Relaxed structures from a DFT study of these cases:
- a Ge dangling bond (backed by three Ge) with added H near the interface of HfO2 on Ge(001)
- a Ge dangling bond (backed by three Ge) near the interface of HfO2 on Ge(001)

They can include metastable forms and reference structures, such as a clean host or a free molecule. Learned potentials proposed many of the starting structures, and made any amorphous part.

A periodic cell (Ge88H4Hf37O86), relaxed in r2SCAN:
215
Lattice="11.3521 0 0 0 11.3521 0 -0.0988 -0.4446 27.7928" pbc="T T T"
Ge 11.033 8.883 0.372
Ge 5.8 7.989 0.528
Ge 2.655 0.03 0.648
Ge 0.269 2.3 0.554
Ge 3.37 4.983 0.56
Ge 8.143 5.646 0.638
Ge 8.689 0.008 0.654
Ge 5.165 3.223 0.658
Ge 9.826 7.141 1.7
Ge 7.043 9.825 1.729
Ge 1.429 4.116 1.797
Ge 4.202 1.396 1.934
Ge 4.157 6.886 1.943
Ge 1.263 9.903 1.974
Ge 10.01 1.353 2.138
Ge 6.937 4.127 2.066
Ge 11.3 5.64 3.106
Ge 5.649 11.255 3.219
Ge 2.743 8.415 3.263
Ge 8.47 8.483 3.269
Ge 2.753 2.741 3.384
Ge 8.48 2.779 3.393
Ge 5.621 5.626 3.47
Ge -0.009 11.252 3.542
Ge 7.061 1.284 4.717
Ge 9.931 4.269 4.698
Ge 1.346 6.981 4.665
Ge 4.217 9.858 4.675
Ge 4.189 4.159 4.792
Ge 7.081 7.083 4.767
Ge 9.856 9.822 4.806
Ge 1.412 1.366 4.871
Ge 5.662 2.736 6.139
Ge 2.777 5.613 6.135
Ge 11.322 8.393 6.138
Ge 2.861 -0.081 6.191
Ge 8.471 -0.07 6.18
Ge 11.321 2.832 6.181
Ge 8.515 5.662 6.159
Ge 5.642 8.487 6.157
Ge 7.088 4.189 7.537
Ge 4.205 7.039 7.543
Ge 1.4 9.828 7.546
Ge 4.287 1.346 7.608
Ge 9.894 1.377 7.572
Ge 1.41 4.23 7.602
Ge 9.936 7.035 7.621
Ge 7.079 9.882 7.6
Ge -0.012 -0.077 8.943
Ge 5.647 5.615 8.937
Ge 5.706 -0.058 9.028
Ge 2.863 2.807 8.981
Ge 8.515 2.819 8.998
Ge 0.008 5.631 9.031
Ge 2.806 8.436 8.996
Ge 8.537 8.497 9.012
Ge 1.423 1.353 10.311
Ge 7.084 7.043 10.326
Ge 7.129 1.386 10.423
Ge 4.26 4.238 10.441
Ge 9.978 4.2 10.435
Ge 4.258 9.852 10.371
Ge 1.388 7.06 10.475
Ge 9.969 9.908 10.478
Ge 2.849 -0.031 11.707
Ge 8.543 5.702 11.744
Ge 0.071 2.72 11.802
Ge 5.711 2.8 11.825
Ge 5.67 8.416 11.765
Ge 8.598 0.049 11.88
Ge 2.788 5.62 11.88
Ge 0.034 8.502 11.963
Ge 7.3 4.136 13.146
Ge 7.079 9.946 13.1
Ge 4.205 1.39 13.159
Ge 4.243 7.024 13.248
Ge 1.377 4.177 13.297
Ge 9.922 7.032 13.333
Ge 1.562 9.973 13.273
Ge 10.074 1.389 13.383
Ge 5.928 5.678 14.348
Ge 5.537 -0.135 14.475
Ge 10.847 5.119 14.505
Ge 9.149 3.321 14.591
Ge 8.225 8.38 14.556
Ge 3.267 8.829 14.601
Ge 2.684 2.576 14.678
Ge 0.353 0.143 14.789
O 6.8 7.253 14.769
O 4.421 10.064 15.287
O 1.52 1.392 15.488
H 6.322 0.563 15.598
H -0.045 5.38 15.926
O 3.602 2.787 16.147
O 5.911 5.217 16.063
O 2.561 8.418 16.102
O 10.995 10.779 16.195
O 8.745 3.029 16.295
O 3.137 5.627 16.333
O 8.097 8.819 16.279
O 8.526 5.939 16.689
Hf 6.61 7.132 16.931
O 0.129 7.948 17.047
O 5.021 8.165 17.247
Hf 2.006 6.928 17.381
O 2.196 10.713 17.43
O 8.148 0.49 17.483
O 5.83 3.043 17.525
Hf 7.543 4.189 17.492
O 4.432 0.553 17.573
Hf 4.049 4.378 17.571
Hf 2.507 1.366 17.709
O 0.384 5.656 17.749
Hf 0.42 9.795 17.857
Hf 4.062 9.808 17.88
Hf 6.334 1.164 18.103
O 2.218 3.361 18.086
Hf 9.947 6.662 18.101
Hf 8.251 9.837 18.135
O 5.903 5.668 18.419
O 6.268 10.308 18.429
O 0.551 1.21 18.535
Hf 9.8 1.549 18.459
O 7.68 7.728 18.558
O 2.314 8.482 18.732
O 10.032 10.843 18.674
O 8.06 2.677 18.918
O 10.506 3.516 18.873
O 2.872 5.671 18.87
O 10.01 8.531 18.885
O 8.371 5.238 19.016
Hf 0.936 4.391 19.247
O 2.844 1.118 19.786
O 4.272 3.667 19.822
O 4.13 10 19.884
O 0.73 10.187 19.941
O 5.977 1.02 20.023
O 10.433 6.07 20.005
Hf 6.873 6.465 20.017
O 8.152 10.093 20.189
O 10.061 1.551 20.516
Hf 9.197 4.015 20.474
Hf 0.974 0.96 20.641
O 6.038 8.2 20.591
Hf 10.076 9.602 20.632
O 1.234 2.942 20.743
Hf 3.517 5.341 20.847
Hf 2.493 9.117 20.791
Hf 6.185 10.302 20.762
Hf 4.453 1.994 20.92
O 1.391 5.452 21.001
O 3.381 7.318 21.168
O 7.932 5.4 21.405
O 5.432 5.791 21.48
O 9.288 8.146 21.796
O 10.559 4.413 21.92
Hf 10.914 6.529 21.945
O 0.573 8.409 21.918
O 8.229 3.002 22.054
O 1.77 10.914 22.09
O 5.103 0.112 22.208
O 7.657 0.232 22.249
O 10.454 10.892 22.184
Hf 9.261 1.308 22.419
O 5.452 3.109 22.358
Hf 5.05 7.767 22.413
O 3.746 9.326 22.419
O 3.195 1.784 22.505
Hf 1.102 3.914 22.566
O 3.154 4.36 22.558
O 6.568 9.252 22.736
Hf 6.843 4.436 22.848
O 0.204 1.97 23.022
Hf 3.388 -0.133 23.425
O 6.767 6.679 23.442
O 0.814 5.82 23.51
O 9.594 6.451 23.528
Hf 0.424 9.853 23.456
Hf 8.29 8.159 23.633
Hf 6.418 -0.12 23.866
Hf 4.033 2.974 24.001
O 4.523 7.394 24.374
O 10.131 9.041 24.425
O 8.769 1.064 24.501
O 5.423 1.549 24.492
O 2.137 9.815 24.465
O 1.827 3.634 24.598
O 5.287 4.627 24.586
O 7.888 4.12 24.651
O 4.769 10.291 24.694
O 11.243 -0.024 24.884
O 2.627 1.235 24.865
O 10.335 3.509 24.856
O 7.761 9.889 24.853
Hf 0.751 1.874 24.966
Hf 9.473 5.491 25.218
Hf 5.996 6.358 25.327
Hf 1.513 5.679 25.413
O 8.049 6.958 25.54
Hf 9.449 10.66 25.542
Hf 3.556 8.846 25.602
Hf 8.889 2.643 25.806
O 2.144 7.456 25.823
O 11.129 5.799 26.274
O 2.936 4.852 26.687
O 5.168 7.835 26.678
O 10.776 2.065 26.75
H 0.278 8.081 26.862
O 8.383 0.573 26.988
H 5.529 2.4 27.034
O 8.728 4.272 27.095
O 3.329 9.893 27.306
O 9.776 9.785 27.519
O 1.419 0.76 27.672
O 6.631 6.075 27.662
